Y3Bi5O4 (C2)

Y3Bi5O4 was derived from Sc2O (I41/amd; itself a constructed crystal) by replacing 37.5% of the Sc by Y in an ordered pattern, then replacing Sc by Bi.

The geometry is from r2SCAN (our DFT code, 500 eV cutoff) under symmetry constraints. Values from the hybrid HSE06 (our DFT code) and PBEsol (our DFT code) follow a separate relaxation.

Computing times, on virtual CPUs of a shared AMD EPYC server
Method | k-points | One run
r2SCAN (our DFT code) | 6×6×5 | 3.4 min on 1 CPU
PBEsol (our DFT code) | 6×6×5 | 2.2 min on 1 CPU
r2SCAN+D3(BJ)-ATM (our DFT code) | 6×6×5 | 2 min on 1 CPU
TM (VASP) | 6×6×5 | not given
HSE06 (our DFT code) | 6×6×5 | 2.5 min on 8 CPUs
HSEsol (our DFT code) | 6×6×5 | 2.1 min on 8 CPUs
One run is the wall time to compute the 12-atom cell from scratch, at fixed geometry with those k-points, plus any analysis of its bands, orbitals and charges, which differs between methods.

An atom moved by 1.7 Å as the cell relaxed, so its bonds may not be those that it was built with. The cell's proportions changed by 38% as it relaxed. A machine-learned potential finds that this structure, once disturbed, distorts and gains at least 56 meV per atom. HSE06 tends to make a metal's bands too wide and its moments too large, so a GGA is often nearer to measurement. The density of states is a broadened average over interpolated bands, and can be 20% or more from the value at the Fermi level itself.

Property | r2SCAN | HSE06 | PBEsol
Formation energy (eV/atom) | −1.609 | −1.520 | −1.526
Volume per atom (Å³) | 24.68 | 24.62 | 23.33
Density of states within 0.4 eV of E_F (states/eV per atom) | 0.32 | 0.27 | 0.39
Highest phonon at Γ (cm⁻¹) | 684 | n/a | 663

It has no band gap in r2SCAN, and the states at the Fermi level are mainly Bi p. It has none in HSE06 or HSEsol either. The machine-learned potential SevenNet-0 has no result, as it relaxes the crystal to another structure.

At 0 K, r2SCAN finds it unstable, with imaginary vibration at the zone centre (down to 122i cm⁻¹).

The crystal is monoclinic (C2). Its primitive cell in extended XYZ format, in Å:
12
Lattice="-2.8099 -2.1414 -6.2048 2.8099 2.1414 -6.2048 5.5834 -4.2377 0" pbc="T T T"
O 1.283 -2.596 -4.173
O 4.3 -1.642 -4.173
O 0 0 -6.018
O 2.792 -2.119 -0.527
Bi 2.792 -2.119 -8.218
Bi 0 0 -2.271
Bi 2.444 0.159 -6.196
Bi 3.14 -4.397 -6.196
Bi 0 0 -9.908
Y 0.103 -2.277 -5.78
Y 5.48 -1.961 -5.78
Y 2.792 -2.119 -2.809